Relaxed structures from a DFT study of gaseous PtOCl2; name: dichlorooxoplatinum

They can include metastable forms and fragments. An ion may have rearranged or come apart. Learned potentials proposed many of the starting structures.

The neutral form of PtOCl2 (2 Cl, 1 O and 1 Pt atoms, triplet), relaxed in ωB97X-D3(BJ):
4
pbc="F F F"
Pt -0.104 0.04 -0.051
O 1.352 -0.517 0.671
Cl -0.378 -1.183 -1.894
Cl -0.87 1.66 1.274

The cation of PtOCl2 (2 Cl, 1 O and 1 Pt atoms, charge +1, doublet), relaxed in ωB97X-D3(BJ):
4
pbc="F F F"
Pt -0.093 -0.032 -0.109
O -1.168 -0.393 -1.346
Cl 0.503 -1.483 1.332
Cl 0.757 1.908 0.123

The anion of PtOCl2 (2 Cl, 1 O and 1 Pt atoms, charge -1, doublet), relaxed in ωB97X-D3(BJ):
4
pbc="F F F"
Pt -0.216 0.053 -0.078
O 1.433 -0.341 0.509
Cl -0.37 -1.352 -1.887
Cl -0.847 1.641 1.455
